Relaxed point defects in Zr4N (Cmce)

Each is one defect in a periodic cell, named by the atoms that it adds and removes. Nearby atoms may have rearranged, and its site needn't be the most stable one. Unless it was free, the lattice is the bulk crystal's, which may come from another functional.

One interstitial B atom (BN16Zr64), relaxed in r2SCAN with the lattice free:
81
Lattice="6.4788 -0.0401 10.5136 -0.0034 -0.0355 21.0293 -12.9203 -11.4429 -10.4933" pbc="T T T"
Zr -9.631 -9.599 -6.617
Zr -11.306 -10.637 -3.904
Zr -9.656 -9.552 -1.41
Zr -4.835 -6.564 -1.361
Zr -6.42 -9.576 -1.23
Zr -3.218 -3.817 -1.238
Zr -8.068 -10.653 1.318
Zr -11.291 -10.638 1.323
Zr -4.851 -4.882 1.278
Zr -6.509 -7.602 1.351
B -4.831 -8.62 2.624
Zr -9.666 -9.566 3.843
Zr 0.01 -3.847 3.828
Zr -4.885 -6.601 3.912
Zr -1.594 -6.588 3.931
Zr -3.225 -3.855 4.029
Zr 1.631 -0.875 3.95
Zr -6.438 -9.563 4.106
N -3.237 -5.78 5.242
N 0.01 -0.034 5.262
Zr -3.241 -7.665 6.478
Zr -0.002 -1.94 6.466
Zr -11.298 -10.652 6.584
Zr -8.063 -10.675 6.578
Zr -4.855 -4.922 6.551
Zr -1.612 -4.933 6.553
Zr -6.487 -7.657 6.676
N 0.006 -5.771 7.862
N 3.253 -0.027 7.88
Zr -9.657 -9.579 9.088
Zr 0.008 -3.866 9.087
Zr -4.846 -6.584 9.18
Zr -1.622 -6.588 9.173
Zr 1.636 -0.86 9.195
Zr 4.871 -0.865 9.189
Zr -6.432 -9.581 9.311
Zr -3.229 -3.842 9.284
N -3.234 -5.758 10.503
N 0.015 -0.024 10.496
Zr -3.251 -7.675 11.714
Zr 0.013 -1.94 11.709
Zr -8.038 -10.681 11.825
Zr -4.857 -4.918 11.812
Zr -1.63 -4.905 11.816
Zr -11.259 -10.635 11.852
Zr -6.478 -7.67 11.921
Zr 3.249 -1.951 11.914
N -0.001 -5.778 13.118
N 3.247 -0.04 13.126
Zr 0.006 -3.859 14.339
Zr -4.853 -6.598 14.441
Zr 1.634 -0.875 14.445
Zr 4.875 -0.879 14.438
Zr -1.627 -6.596 14.453
Zr -3.237 -3.854 14.549
Zr -6.414 -9.602 14.564
N -3.238 -5.77 15.761
N 0.011 -0.036 15.754
Zr -3.233 -7.695 16.966
Zr 0.005 -1.952 16.974
Zr -8.043 -10.688 17.104
Zr -4.859 -4.934 17.063
Zr -1.615 -4.944 17.073
Zr -6.487 -7.684 17.174
Zr 3.236 -1.967 17.171
N 0.01 -5.777 18.385
N 3.246 -0.057 18.386
Zr 0.02 -3.866 19.6
Zr -1.601 -6.601 19.7
Zr 1.632 -0.872 19.707
Zr 4.87 -0.89 19.698
N -6.428 -11.496 21.036
N -3.233 -5.759 20.995
Zr -3.227 -7.713 22.171
Zr 0.002 -1.939 22.229
Zr -1.62 -4.954 22.333
Zr 3.249 -1.975 22.432
N 0.009 -5.794 23.645
N 3.257 -0.055 23.654
Zr 4.886 -0.929 24.955
Zr 3.247 -1.968 27.684
